Relaxed structures from a DFT study of interstitial C inside the layer in free-standing monolayer 2H-MoS2

They can include metastable forms and reference structures, such as a clean host or a free molecule. Learned potentials proposed many of the starting structures, and made any amorphous part.

A slab (CMo36S72), relaxed in rev-vdW-DF2:
109
Lattice="19.0201 0 0 -9.5101 16.4719 0 0 0 19" pbc="T T F"
S 3.188 1.825 7.936
S 6.348 1.83 7.93
S 9.505 1.83 7.931
S 12.665 1.825 7.936
S 0.044 1.854 7.939
S 15.809 1.855 7.94
S 1.59 4.592 7.936
S 4.759 4.577 7.934
S 7.927 4.577 7.931
S 11.094 4.577 7.934
S 14.263 4.593 7.936
S -1.584 4.67 7.875
S -3.174 7.347 7.931
S 0.007 7.347 7.931
S 3.174 7.326 7.93
S 6.343 7.32 7.931
S 9.51 7.32 7.931
S 12.679 7.327 7.93
S -4.749 10.068 7.928
S -1.583 10.074 7.928
S 1.583 10.068 7.929
S 4.753 10.061 7.931
S 7.926 10.063 7.934
S 11.1 10.061 7.93
S -6.318 12.793 7.93
S -3.161 12.807 7.928
S -0.005 12.808 7.928
S 3.152 12.794 7.931
S 6.329 12.8 7.936
S 9.525 12.8 7.936
S -7.84 15.509 7.874
S -4.727 15.548 7.931
S 1.562 15.549 7.931
S 4.675 15.51 7.875
S 7.927 15.508 7.94
S -1.583 15.552 7.929
Mo 6.354 -0.001 9.5
Mo 9.499 -0.001 9.5
C 17.437 0.916 9.5
Mo 4.768 2.743 9.5
Mo 7.927 2.747 9.5
Mo 11.085 2.744 9.5
Mo 1.619 2.764 9.5
Mo 14.234 2.764 9.501
Mo -1.583 2.94 9.5
Mo -3.162 5.524 9.5
Mo -0.005 5.524 9.5
Mo 3.176 5.501 9.5
Mo 6.344 5.492 9.5
Mo 9.509 5.492 9.5
Mo 12.677 5.502 9.5
Mo -4.758 8.247 9.5
Mo 1.592 8.247 9.5
Mo 4.758 8.235 9.5
Mo 7.927 8.233 9.5
Mo 11.095 8.235 9.5
Mo -1.583 8.254 9.5
Mo -6.331 10.971 9.5
Mo -3.166 10.983 9.5
Mo -0.001 10.983 9.5
Mo 3.164 10.971 9.5
Mo 6.334 10.972 9.5
Mo 9.519 10.972 9.5
Mo -7.891 13.715 9.5
Mo -4.738 13.717 9.5
Mo -1.583 13.724 9.5
Mo 1.571 13.718 9.5
Mo 4.724 13.716 9.501
Mo 7.927 13.689 9.5
Mo -9.339 16.374 9.5
Mo -6.312 16.449 9.5
Mo 3.146 16.45 9.501
Mo 6.174 16.375 9.501
S 3.188 1.825 11.064
S 6.348 1.83 11.07
S 9.505 1.83 11.07
S 12.665 1.825 11.065
S 0.044 1.854 11.061
S 15.809 1.855 11.061
S 1.59 4.592 11.064
S 4.759 4.577 11.066
S 7.926 4.577 11.069
S 11.094 4.577 11.066
S 14.263 4.593 11.065
S -1.584 4.671 11.126
S -3.174 7.347 11.069
S 0.007 7.347 11.069
S 3.175 7.326 11.07
S 6.343 7.32 11.069
S 9.51 7.32 11.068
S 12.679 7.327 11.07
S -4.749 10.068 11.071
S -1.583 10.074 11.072
S 1.583 10.068 11.072
S 4.753 10.061 11.07
S 7.927 10.063 11.066
S 11.1 10.061 11.069
S -6.318 12.793 11.069
S -3.161 12.807 11.072
S -0.005 12.807 11.072
S 3.152 12.793 11.07
S 6.329 12.799 11.065
S 9.525 12.799 11.064
S -7.84 15.509 11.126
S -4.727 15.548 11.069
S 1.561 15.549 11.07
S 4.675 15.51 11.126
S 7.927 15.507 11.061
S -1.583 15.552 11.072

A slab (CMo81S162), relaxed in r2SCAN+rVV10:
244
Lattice="28.5506 0 0 -14.2753 24.7256 0 0 0 19" pbc="T T F"
S 3.195 1.826 7.949
S 6.36 1.831 7.943
S 9.524 1.832 7.944
S 12.689 1.832 7.944
S 15.855 1.832 7.944
S 19.021 1.831 7.944
S 22.186 1.827 7.949
S 0.047 1.858 7.95
S 1.594 4.6 7.949
S 4.766 4.582 7.946
S 7.936 4.581 7.944
S 11.105 4.58 7.944
S 14.273 4.58 7.944
S 17.443 4.581 7.944
S 20.615 4.582 7.947
S 23.787 4.6 7.949
S -1.585 4.677 7.891
S 3.18 7.339 7.943
S 6.35 7.329 7.944
S 9.519 7.327 7.944
S 12.689 7.327 7.944
S 15.859 7.327 7.944
S 19.03 7.329 7.944
S 22.201 7.339 7.943
S -3.178 7.361 7.945
S 0.009 7.362 7.945
S -4.763 10.089 7.944
S -1.585 10.093 7.942
S 1.59 10.09 7.942
S 4.762 10.079 7.944
S 7.933 10.074 7.944
S 11.104 10.073 7.944
S 14.275 10.073 7.944
S 17.445 10.074 7.944
S 20.616 10.079 7.944
S -6.345 12.826 7.943
S -3.173 12.83 7.943
S 0 12.83 7.943
S 3.173 12.826 7.943
S 6.345 12.82 7.944
S 9.517 12.818 7.944
S 12.689 12.818 7.944
S 15.861 12.818 7.944
S 19.033 12.82 7.944
S -7.927 15.565 7.943
S -4.756 15.569 7.943
S -1.586 15.571 7.943
S 1.584 15.569 7.943
S 4.754 15.565 7.943
S 7.928 15.562 7.944
S 11.102 15.563 7.944
S 14.276 15.562 7.944
S 17.451 15.562 7.944
S -9.503 18.304 7.942
S -6.337 18.31 7.943
S -3.17 18.314 7.943
S -0.003 18.314 7.943
S 3.165 18.31 7.943
S 6.333 18.303 7.944
S 9.51 18.303 7.944
S 12.691 18.308 7.946
S 15.871 18.303 7.943
S -11.074 21.038 7.944
S 7.906 21.038 7.945
S 11.09 21.047 7.949
S 14.292 21.046 7.949
S -7.912 21.053 7.942
S -4.75 21.058 7.943
S -1.586 21.06 7.943
S 1.578 21.058 7.943
S 4.742 21.053 7.942
S -12.602 23.76 7.89
S -9.48 23.799 7.944
S -6.327 23.804 7.942
S -3.167 23.808 7.943
S -0.005 23.808 7.943
S 3.156 23.806 7.944
S 6.312 23.799 7.945
S 9.434 23.761 7.892
S 25.334 1.858 7.95
S 12.691 23.757 7.95
Mo 9.527 -0.001 9.5
Mo 12.689 0 9.5
Mo 15.852 -0.001 9.5
C 26.968 0.916 9.5
Mo 4.777 2.746 9.5
Mo 7.94 2.749 9.5
Mo 11.106 2.749 9.5
Mo 14.272 2.749 9.5
Mo 17.439 2.748 9.5
Mo 20.604 2.746 9.5
Mo 1.623 2.767 9.5
Mo 23.758 2.768 9.501
Mo -1.585 2.938 9.5
Mo -3.166 5.534 9.5
Mo -0.004 5.534 9.5
Mo 3.181 5.51 9.5
Mo 6.352 5.498 9.5
Mo 9.52 5.497 9.5
Mo 12.689 5.496 9.5
Mo 15.858 5.497 9.5
Mo 19.028 5.498 9.5
Mo 22.2 5.51 9.5
Mo 4.765 8.249 9.5
Mo 7.934 8.244 9.5
Mo 11.104 8.243 9.5
Mo 14.274 8.243 9.5
Mo 17.444 8.244 9.5
Mo 20.615 8.249 9.5
Mo -4.767 8.264 9.5
Mo -1.585 8.27 9.5
Mo 1.597 8.264 9.5
Mo -6.348 10.998 9.5
Mo -3.174 11.002 9.5
Mo 0.002 11.003 9.5
Mo 3.176 10.998 9.5
Mo 6.347 10.991 9.5
Mo 9.518 10.988 9.5
Mo 12.689 10.988 9.5
Mo 15.86 10.988 9.5
Mo 19.031 10.991 9.5
Mo -7.93 13.737 9.5
Mo -4.759 13.741 9.5
Mo -1.586 13.743 9.5
Mo 1.586 13.741 9.5
Mo 4.758 13.737 9.5
Mo 7.93 13.733 9.5
Mo 11.103 13.733 9.5
Mo 14.275 13.733 9.5
Mo 17.448 13.733 9.5
Mo -9.511 16.476 9.5
Mo -6.341 16.481 9.5
Mo -3.171 16.484 9.5
Mo -0.001 16.484 9.5
Mo 3.169 16.481 9.5
Mo 6.339 16.476 9.5
Mo 9.513 16.476 9.5
Mo 12.69 16.476 9.5
Mo 15.865 16.475 9.5
Mo -11.087 19.212 9.5
Mo -7.919 19.223 9.5
Mo -4.753 19.228 9.5
Mo -1.586 19.23 9.5
Mo 1.581 19.228 9.5
Mo 4.748 19.223 9.5
Mo 7.918 19.212 9.5
Mo 11.095 19.217 9.5
Mo 14.287 19.217 9.5
Mo 12.691 21.938 9.5
Mo -12.65 21.963 9.5
Mo -9.491 21.964 9.5
Mo -6.332 21.972 9.5
Mo -3.168 21.976 9.5
Mo -0.004 21.976 9.5
Mo 3.16 21.973 9.5
Mo 6.322 21.964 9.5
Mo 9.482 21.963 9.501
Mo -14.107 24.629 9.5
Mo 10.94 24.631 9.501
Mo -11.069 24.701 9.5
Mo -7.905 24.723 9.5
Mo 4.736 24.723 9.5
Mo 7.901 24.702 9.501
S 3.195 1.826 11.051
S 6.36 1.831 11.057
S 9.524 1.832 11.056
S 12.689 1.832 11.056
S 15.855 1.832 11.056
S 19.02 1.831 11.057
S 22.186 1.827 11.052
S 0.047 1.857 11.05
S 25.334 1.858 11.051
S 1.594 4.6 11.051
S 4.766 4.582 11.053
S 7.936 4.581 11.056
S 11.105 4.58 11.056
S 14.273 4.58 11.056
S 17.443 4.581 11.056
S 20.615 4.583 11.054
S 23.787 4.6 11.052
S -1.585 4.677 11.109
S 3.18 7.339 11.057
S 6.35 7.329 11.056
S 9.519 7.327 11.056
S 12.689 7.327 11.056
S 15.859 7.327 11.056
S 19.03 7.329 11.056
S 22.201 7.339 11.057
S -3.179 7.362 11.055
S 0.009 7.362 11.055
S -4.763 10.089 11.056
S -1.585 10.093 11.058
S 1.59 10.09 11.058
S 4.762 10.079 11.056
S 7.933 10.074 11.056
S 11.104 10.073 11.056
S 14.275 10.073 11.056
S 17.445 10.074 11.056
S 20.616 10.079 11.056
S -6.345 12.826 11.057
S -3.173 12.83 11.057
S 0 12.83 11.057
S 3.173 12.826 11.057
S 6.345 12.82 11.056
S 9.517 12.818 11.056
S 12.689 12.818 11.056
S 15.861 12.818 11.056
S 19.033 12.82 11.056
S -7.927 15.565 11.057
S -4.756 15.569 11.057
S -1.586 15.571 11.057
S 1.584 15.569 11.057
S 4.754 15.565 11.057
S 7.928 15.562 11.056
S 11.102 15.563 11.056
S 14.276 15.562 11.056
S 17.451 15.562 11.056
S -9.503 18.304 11.058
S -6.337 18.31 11.057
S -3.17 18.314 11.057
S -0.003 18.314 11.057
S 3.165 18.31 11.057
S 6.333 18.303 11.056
S 9.51 18.303 11.057
S 12.691 18.308 11.053
S 15.871 18.303 11.056
S -11.074 21.038 11.055
S 7.906 21.038 11.056
S 11.09 21.046 11.052
S 14.292 21.046 11.051
S -7.913 21.053 11.058
S -4.75 21.058 11.057
S -1.586 21.06 11.057
S 1.578 21.058 11.057
S 4.742 21.053 11.058
S -12.602 23.76 11.109
S -9.48 23.799 11.055
S -6.327 23.804 11.058
S -3.167 23.808 11.057
S -0.005 23.808 11.057
S 3.156 23.806 11.056
S 6.312 23.799 11.056
S 9.434 23.761 11.11
S 12.691 23.757 11.05

A slab (CMo36S72, charge -1, net moment 1 μB), relaxed in r2SCAN+rVV10:
109
Lattice="19.0338 0 0 -9.5169 16.4837 0 0 0 19" pbc="T T F"
S 7.927 15.507 7.253
S 3.155 1.823 8.542
S 6.338 1.831 8.527
S 9.523 1.831 8.527
S 12.707 1.823 8.542
S -1.586 4.561 8.537
S 1.578 4.562 8.533
S 4.753 4.575 8.526
S 7.931 4.579 8.523
S 11.108 4.575 8.526
S 14.284 4.562 8.533
S -3.172 7.322 8.521
S -0.001 7.322 8.521
S 3.172 7.326 8.522
S 6.345 7.332 8.523
S 9.516 7.332 8.523
S 12.69 7.326 8.522
S -4.761 10.078 8.521
S -1.586 10.075 8.519
S 1.589 10.078 8.521
S 4.765 10.088 8.527
S 7.931 10.094 8.533
S 11.096 10.089 8.527
S -6.357 12.833 8.534
S -3.176 12.826 8.523
S 0.004 12.826 8.523
S 3.184 12.833 8.534
S 6.36 12.859 8.549
S 9.501 12.859 8.549
S -4.778 15.572 8.535
S -1.586 15.571 8.526
S 1.606 15.572 8.535
S -0.019 1.781 8.568
S 15.881 1.781 8.568
S -7.986 15.578 8.563
S 4.814 15.578 8.563
C 7.931 15.617 8.919
Mo 6.341 -0.001 10.082
Mo 9.521 -0.001 10.082
Mo 1.577 2.74 10.103
Mo 4.753 2.746 10.086
Mo 7.931 2.747 10.079
Mo 11.108 2.746 10.086
Mo 14.284 2.74 10.103
Mo 17.448 2.743 10.111
Mo -3.17 5.494 10.084
Mo -0.002 5.494 10.084
Mo 3.168 5.494 10.08
Mo 6.343 5.497 10.077
Mo 9.518 5.497 10.077
Mo 12.693 5.494 10.08
Mo -4.757 8.244 10.075
Mo -1.586 8.243 10.074
Mo 1.585 8.244 10.075
Mo 4.758 8.248 10.077
Mo 7.931 8.25 10.08
Mo 11.103 8.248 10.077
Mo -6.345 10.993 10.081
Mo -3.172 10.991 10.075
Mo 0 10.991 10.075
Mo 3.173 10.993 10.081
Mo 6.345 11.004 10.093
Mo 9.516 11.004 10.093
Mo -7.933 13.745 10.105
Mo -4.76 13.737 10.085
Mo -1.586 13.737 10.078
Mo 1.588 13.737 10.085
Mo 4.761 13.744 10.105
Mo 7.931 13.782 10.121
Mo -6.359 16.48 10.104
Mo 3.186 16.48 10.104
Mo 6.369 16.46 10.164
Mo 9.493 16.46 10.164
S 6.345 1.832 11.636
S 9.517 1.832 11.636
S -1.586 4.589 11.648
S 1.584 4.585 11.642
S 4.757 4.582 11.634
S 7.931 4.582 11.632
S 11.105 4.582 11.634
S 14.277 4.585 11.642
S -3.172 7.331 11.632
S -0.001 7.331 11.632
S 3.171 7.33 11.631
S 6.344 7.33 11.631
S 9.518 7.33 11.631
S 12.69 7.33 11.63
S -4.756 10.074 11.631
S -1.586 10.075 11.629
S 1.584 10.074 11.631
S 4.757 10.077 11.637
S 7.931 10.08 11.641
S 11.105 10.077 11.637
S -6.339 12.817 11.645
S -3.17 12.819 11.634
S -0.002 12.819 11.634
S 3.167 12.817 11.645
S -4.756 15.566 11.643
S -1.586 15.567 11.634
S 1.584 15.566 11.643
S -0.004 1.847 11.679
S 3.171 1.832 11.651
S 12.69 1.832 11.651
S 15.865 1.847 11.679
S 6.344 12.823 11.661
S 9.518 12.824 11.661
S -7.919 15.556 11.684
S 4.746 15.556 11.684
S 7.931 15.557 11.747

A slab (CMo36S72, charge -1, net moment 1 μB), relaxed in rev-vdW-DF2:
109
Lattice="19.0201 0 0 -9.5101 16.4719 0 0 0 19" pbc="T T F"
S 8.38 15.246 7.682
S -0.415 1.595 7.905
S 6.344 12.795 8.03
S -7.642 15.412 7.982
S 3.141 1.798 8.1
S 6.339 1.814 8.13
S 15.616 2.038 8.084
S 1.528 4.523 8.07
S 4.736 4.55 8.105
S -1.657 4.637 8.088
S 7.911 4.571 8.143
S -3.189 7.347 8.144
S -0.016 7.323 8.104
S 3.154 7.302 8.084
S 6.334 7.304 8.106
S 9.507 7.315 8.148
S -4.723 10.048 8.149
S 7.941 10.042 8.094
S 11.13 10.036 8.135
S -1.57 10.067 8.124
S 1.59 10.07 8.09
S 4.753 10.053 8.074
S -6.235 12.735 8.114
S 9.613 12.724 8.066
S -3.116 12.79 8.133
S 0.023 12.817 8.116
S 3.184 12.839 8.081
S -4.658 15.518 8.123
S -1.55 15.552 8.138
S 1.589 15.583 8.124
S 4.774 15.656 8.095
S 9.489 1.843 8.158
S 12.603 1.874 8.17
S 11.064 4.597 8.179
S 14.19 4.663 8.172
S 12.666 7.34 8.17
C 17.507 0.293 8.437
Mo -9.249 16.239 9.476
Mo 3.13 5.464 9.646
Mo 3.187 10.991 9.641
Mo 6.343 10.982 9.63
Mo -7.819 13.671 9.645
Mo 7.97 13.68 9.557
Mo 4.804 13.765 9.609
Mo 9.518 0.001 9.714
Mo 12.668 0.015 9.704
Mo 15.769 0.256 9.664
Mo 1.543 2.715 9.653
Mo 4.728 2.718 9.673
Mo 7.894 2.744 9.714
Mo 11.042 2.766 9.745
Mo 14.155 2.845 9.743
Mo 17.258 2.829 9.653
Mo -3.193 5.537 9.716
Mo -0.026 5.475 9.653
Mo 6.308 5.483 9.683
Mo 9.474 5.501 9.728
Mo -4.753 8.247 9.733
Mo -1.578 8.244 9.694
Mo 1.587 8.234 9.656
Mo 4.741 8.227 9.652
Mo 7.906 8.234 9.684
Mo 11.082 8.245 9.727
Mo -6.304 10.952 9.712
Mo -3.135 10.973 9.711
Mo 0.027 10.982 9.679
Mo 9.531 10.959 9.669
Mo -4.691 13.694 9.702
Mo -1.547 13.719 9.703
Mo 1.61 13.741 9.673
Mo -6.275 16.412 9.66
Mo -3.133 16.459 9.706
Mo 12.634 5.539 9.754
S -0.087 1.685 11.047
S 7.963 15.575 11.022
S 3.12 1.799 11.219
S 1.547 4.524 11.211
S 4.702 4.558 11.228
S 0.017 7.304 11.229
S 3.157 7.297 11.216
S 6.304 7.323 11.241
S 1.622 10.066 11.225
S 4.762 10.074 11.206
S 7.907 10.085 11.227
S 3.236 12.835 11.195
S 6.384 12.842 11.163
S 9.518 12.824 11.185
S -7.839 15.478 11.247
S 4.79 15.576 11.235
S 6.302 1.825 11.267
S 9.466 1.827 11.295
S 12.621 1.834 11.303
S 15.763 1.951 11.293
S -1.593 4.596 11.26
S 7.871 4.581 11.277
S 11.045 4.599 11.314
S 14.227 4.656 11.318
S -3.152 7.347 11.29
S 9.469 7.34 11.283
S 12.661 7.364 11.313
S -4.722 10.07 11.294
S -1.54 10.065 11.266
S 11.089 10.081 11.278
S -6.289 12.782 11.267
S -3.118 12.798 11.281
S 0.052 12.805 11.254
S -4.713 15.534 11.263
S -1.558 15.543 11.281
S 1.601 15.547 11.268

A slab (CMo81S162, charge -1, net moment 1 μB), relaxed in r2SCAN+rVV10:
244
Lattice="28.5506 0 0 -14.2753 24.7256 0 0 0 19" pbc="T T F"
S 13.143 23.493 7.664
S -0.454 1.575 7.866
S 11.106 21.044 8.018
S -12.395 23.658 7.973
S 3.157 1.797 8.099
S 6.362 1.803 8.137
S 25.131 2.052 8.077
S 1.527 4.529 8.076
S 4.742 4.55 8.111
S 7.926 4.562 8.143
S -1.673 4.659 8.087
S -0.034 7.343 8.118
S 3.148 7.311 8.101
S 6.333 7.309 8.121
S 1.572 10.079 8.123
S 4.747 10.065 8.117
S 7.924 10.063 8.131
S -0.004 12.829 8.149
S 3.168 12.822 8.125
S 6.341 12.815 8.118
S 9.517 12.811 8.13
S 14.298 15.544 8.148
S 1.589 15.572 8.141
S 4.76 15.571 8.117
S 7.933 15.563 8.105
S 11.113 15.553 8.115
S 3.175 18.323 8.13
S 6.346 18.326 8.096
S 9.519 18.307 8.074
S 12.719 18.282 8.088
S 15.923 18.259 8.135
S -10.979 20.968 8.118
S 14.389 20.96 8.053
S 4.755 21.082 8.122
S 7.933 21.097 8.076
S -9.401 23.755 8.129
S 6.322 23.849 8.131
S 9.523 23.915 8.086
S 9.528 1.817 8.17
S 12.688 1.83 8.188
S 15.844 1.845 8.194
S 18.992 1.864 8.191
S 22.11 1.89 8.178
S 11.098 4.572 8.175
S 14.262 4.584 8.199
S 17.42 4.599 8.215
S 20.568 4.623 8.217
S 23.695 4.688 8.184
S 9.51 7.315 8.152
S 12.681 7.323 8.184
S 15.846 7.334 8.21
S 19.005 7.35 8.224
S -3.221 7.382 8.163
S 22.158 7.379 8.211
S -4.781 10.102 8.195
S -1.606 10.096 8.154
S 11.099 10.065 8.158
S 14.271 10.07 8.189
S 17.438 10.079 8.213
S 20.602 10.095 8.216
S -6.343 12.825 8.204
S -3.175 12.831 8.18
S 12.695 12.809 8.156
S 15.869 12.81 8.188
S 19.039 12.817 8.207
S -7.903 15.549 8.198
S 17.478 15.541 8.182
S -4.741 15.562 8.192
S -1.578 15.57 8.17
S -9.454 18.266 8.174
S -6.303 18.29 8.189
S -3.149 18.307 8.183
S 0.011 18.317 8.161
S -7.855 21.018 8.166
S -4.717 21.043 8.184
S -1.567 21.059 8.178
S 1.591 21.071 8.157
S -6.29 23.782 8.168
S -3.148 23.799 8.182
S 0.004 23.814 8.181
S 3.161 23.829 8.165
C 27.031 0.28 8.412
Mo -14.015 24.495 9.435
Mo 12.739 21.921 9.527
Mo 25.292 0.263 9.635
Mo 26.782 2.837 9.624
Mo -0.04 5.485 9.641
Mo 3.131 5.466 9.643
Mo 7.949 19.25 9.629
Mo 11.116 19.234 9.61
Mo 14.314 19.195 9.647
Mo -12.576 21.911 9.623
Mo 9.563 22.02 9.585
Mo -11.027 24.658 9.641
Mo 15.858 0.003 9.739
Mo 19.021 0.011 9.72
Mo 22.183 0.021 9.691
Mo 1.566 2.721 9.651
Mo 4.745 2.713 9.664
Mo 7.923 2.735 9.705
Mo 11.094 2.744 9.734
Mo 23.675 2.855 9.731
Mo 6.32 5.477 9.676
Mo 9.496 5.487 9.712
Mo 12.667 5.495 9.743
Mo -3.211 5.557 9.71
Mo 1.573 8.236 9.665
Mo 4.737 8.224 9.665
Mo 7.909 8.232 9.689
Mo 11.081 8.239 9.72
Mo -1.602 8.263 9.7
Mo -3.172 11.005 9.735
Mo 0.001 10.994 9.698
Mo 3.167 10.985 9.675
Mo 6.333 10.982 9.676
Mo 9.502 10.986 9.694
Mo 12.673 10.989 9.724
Mo -1.573 13.74 9.724
Mo 1.596 13.738 9.694
Mo 4.762 13.738 9.674
Mo 7.927 13.737 9.672
Mo 11.096 13.736 9.689
Mo 14.27 13.732 9.721
Mo -9.49 16.46 9.746
Mo -3.149 16.48 9.741
Mo 0.019 16.484 9.714
Mo 3.187 16.488 9.684
Mo 6.355 16.494 9.659
Mo 9.522 16.489 9.651
Mo 12.694 16.478 9.671
Mo 15.878 16.463 9.715
Mo -11.051 19.181 9.706
Mo -7.885 19.203 9.739
Mo -4.724 19.217 9.746
Mo -1.561 19.226 9.732
Mo 1.605 19.233 9.705
Mo 4.776 19.242 9.669
Mo -9.445 21.932 9.702
Mo -6.3 21.957 9.735
Mo -3.144 21.969 9.741
Mo 0.017 21.977 9.73
Mo 3.183 21.984 9.704
Mo 6.355 22 9.66
Mo -7.882 24.703 9.706
Mo -4.735 24.714 9.732
Mo -1.578 24.722 9.742
Mo 14.258 2.75 9.752
Mo 17.416 2.759 9.76
Mo 20.561 2.777 9.759
Mo 15.833 5.504 9.767
Mo 18.994 5.52 9.779
Mo 22.149 5.56 9.77
Mo 14.252 8.246 9.752
Mo -4.782 8.281 9.752
Mo 17.421 8.257 9.775
Mo 20.59 8.277 9.779
Mo -6.352 11.008 9.766
Mo 15.846 10.994 9.754
Mo 19.021 11.002 9.772
Mo -7.922 13.735 9.764
Mo -4.746 13.739 9.752
Mo 17.449 13.731 9.752
Mo -6.318 16.471 9.754
S -0.083 1.69 11
S 12.729 23.824 10.971
S 11.15 21.098 11.126
S 14.289 21.066 11.146
S 3.138 1.789 11.199
S 6.324 1.823 11.247
S 1.541 4.531 11.194
S -1.606 4.599 11.228
S 4.711 4.553 11.207
S -0.003 7.305 11.217
S 3.147 7.291 11.209
S 6.31 7.309 11.23
S 1.591 10.057 11.233
S 4.746 10.055 11.225
S 7.906 10.068 11.241
S 3.186 12.815 11.236
S 6.342 12.819 11.228
S 9.501 12.828 11.24
S 4.782 15.575 11.227
S 7.938 15.582 11.215
S 11.094 15.584 11.225
S 3.209 18.319 11.241
S 6.381 18.336 11.205
S 9.535 18.343 11.183
S 12.687 18.334 11.195
S 15.868 18.308 11.249
S -11.055 21.02 11.242
S 4.796 21.066 11.231
S 7.994 21.097 11.165
S -12.608 23.727 11.198
S -9.474 23.782 11.243
S 6.353 23.803 11.247
S 9.549 23.834 11.199
S 9.501 1.829 11.28
S 12.673 1.829 11.3
S 15.839 1.826 11.309
S 18.999 1.825 11.306
S 22.151 1.835 11.286
S 25.294 1.953 11.254
S 7.893 4.573 11.252
S 11.069 4.579 11.286
S 14.241 4.581 11.311
S 17.411 4.586 11.326
S 20.58 4.604 11.329
S 23.754 4.663 11.304
S 9.48 7.323 11.262
S 12.652 7.331 11.294
S 15.826 7.337 11.322
S -3.172 7.362 11.282
S 19.003 7.351 11.336
S 22.185 7.379 11.329
S -4.751 10.101 11.311
S -1.57 10.079 11.268
S 11.071 10.078 11.268
S 14.243 10.084 11.3
S 17.422 10.091 11.325
S 20.608 10.104 11.332
S -6.331 12.833 11.32
S -3.148 12.827 11.295
S 0.024 12.818 11.261
S 12.665 12.831 11.267
S 15.841 12.831 11.3
S 19.028 12.833 11.321
S -7.911 15.564 11.315
S -4.728 15.566 11.308
S -1.552 15.566 11.284
S 1.617 15.567 11.253
S 14.26 15.577 11.258
S 17.448 15.567 11.296
S -9.486 18.294 11.291
S -6.309 18.303 11.306
S -3.136 18.308 11.298
S 0.036 18.311 11.274
S -7.889 21.04 11.288
S -4.723 21.05 11.3
S -1.556 21.054 11.292
S 1.616 21.057 11.27
S -6.318 23.798 11.284
S -3.157 23.803 11.297
S 0.009 23.802 11.295
S 3.18 23.8 11.278

A slab (CMo36S72, charge -2), relaxed in rev-vdW-DF2:
109
Lattice="19.0201 0 0 -9.5101 16.4719 0 0 0 19" pbc="T T F"
S 8.005 14.992 7.464
S -0.46 1.437 8.084
S 6.309 12.742 8.232
S 9.5 1.839 8.344
S 12.667 1.853 8.341
S 15.755 1.934 8.309
S -1.559 4.574 8.349
S -3.162 7.319 8.344
S 0.001 7.316 8.34
S 3.155 7.301 8.328
S 6.336 7.297 8.333
S 9.515 7.305 8.347
S 4.742 10.036 8.29
S 7.937 10.031 8.307
S 11.117 10.042 8.33
S -4.746 10.06 8.335
S -1.586 10.069 8.321
S 1.576 10.06 8.303
S 9.577 12.739 8.274
S -6.319 12.808 8.329
S -3.17 12.817 8.328
S -0.009 12.817 8.305
S 3.157 12.812 8.266
S -1.595 15.566 8.334
S 1.586 15.573 8.303
S 4.8 15.607 8.277
S 3.087 1.845 8.408
S 6.313 1.829 8.358
S 1.553 4.517 8.369
S 4.735 4.557 8.368
S 7.918 4.567 8.354
S 11.095 4.578 8.359
S 14.259 4.6 8.356
S 12.685 7.317 8.352
S -7.933 15.579 8.377
S -4.771 15.572 8.359
C 8.031 16.408 8.431
Mo 7.932 13.682 9.729
Mo 15.871 0.118 9.843
Mo 6.331 10.961 9.847
Mo 4.773 13.732 9.796
Mo 3.169 0.001 9.949
Mo 4.741 2.736 9.945
Mo 7.915 2.738 9.919
Mo 11.085 2.743 9.918
Mo 17.419 2.718 9.881
Mo 14.236 2.78 9.932
Mo -3.164 5.495 9.915
Mo 0.023 5.508 9.93
Mo 3.156 5.497 9.925
Mo 6.331 5.484 9.917
Mo 9.506 5.485 9.922
Mo 12.679 5.499 9.929
Mo -4.746 8.238 9.913
Mo -1.577 8.25 9.902
Mo 1.584 8.248 9.893
Mo 4.747 8.231 9.884
Mo 7.92 8.225 9.898
Mo 11.098 8.231 9.914
Mo -6.331 10.975 9.9
Mo -3.162 10.986 9.896
Mo 0.005 10.99 9.877
Mo 3.171 10.985 9.851
Mo 9.521 10.956 9.881
Mo -4.746 13.727 9.908
Mo -1.579 13.728 9.89
Mo 1.591 13.732 9.856
Mo 11.092 13.711 9.877
Mo -3.171 16.468 9.918
Mo 0.004 16.47 9.893
Mo 3.18 16.47 9.871
Mo 0.02 0.07 9.95
Mo 1.575 2.795 10.045
S 7.912 15.511 11.339
S 1.599 10.091 11.441
S 4.751 10.081 11.428
S 7.91 10.074 11.443
S 0.023 12.819 11.441
S 3.204 12.829 11.397
S 6.362 12.831 11.353
S 9.468 12.822 11.396
S 1.605 15.544 11.439
S 4.789 15.544 11.398
S 3.173 1.822 11.536
S 6.339 1.821 11.495
S 9.505 1.815 11.477
S 12.67 1.802 11.476
S -0.023 1.862 11.518
S 15.841 1.85 11.485
S -1.578 4.573 11.475
S 1.59 4.633 11.536
S 4.746 4.582 11.492
S 7.916 4.57 11.485
S 11.091 4.571 11.491
S 14.271 4.6 11.499
S -3.153 7.329 11.476
S 0.006 7.349 11.478
S 3.17 7.343 11.468
S 6.328 7.327 11.466
S 9.501 7.323 11.478
S 12.685 7.333 11.487
S -4.744 10.074 11.471
S -1.57 10.084 11.46
S 11.094 10.071 11.468
S -6.347 12.808 11.462
S -3.157 12.812 11.466
S -7.915 15.514 11.507
S -4.746 15.543 11.493
S -1.57 15.548 11.467
